Relaxed crystal structures

Zr2N2Po (P63/mmc), relaxed in r2SCAN:
{"group": "P6_3/mmc", "cell": {"a": 3.715, "c": 14.574}, "sites": [["Zr", "4f", "1/3", "2/3", 0.0863], ["N", "4f", "1/3", "2/3", 0.5614], ["Po", "2b", 0, 0, 0.25]]}
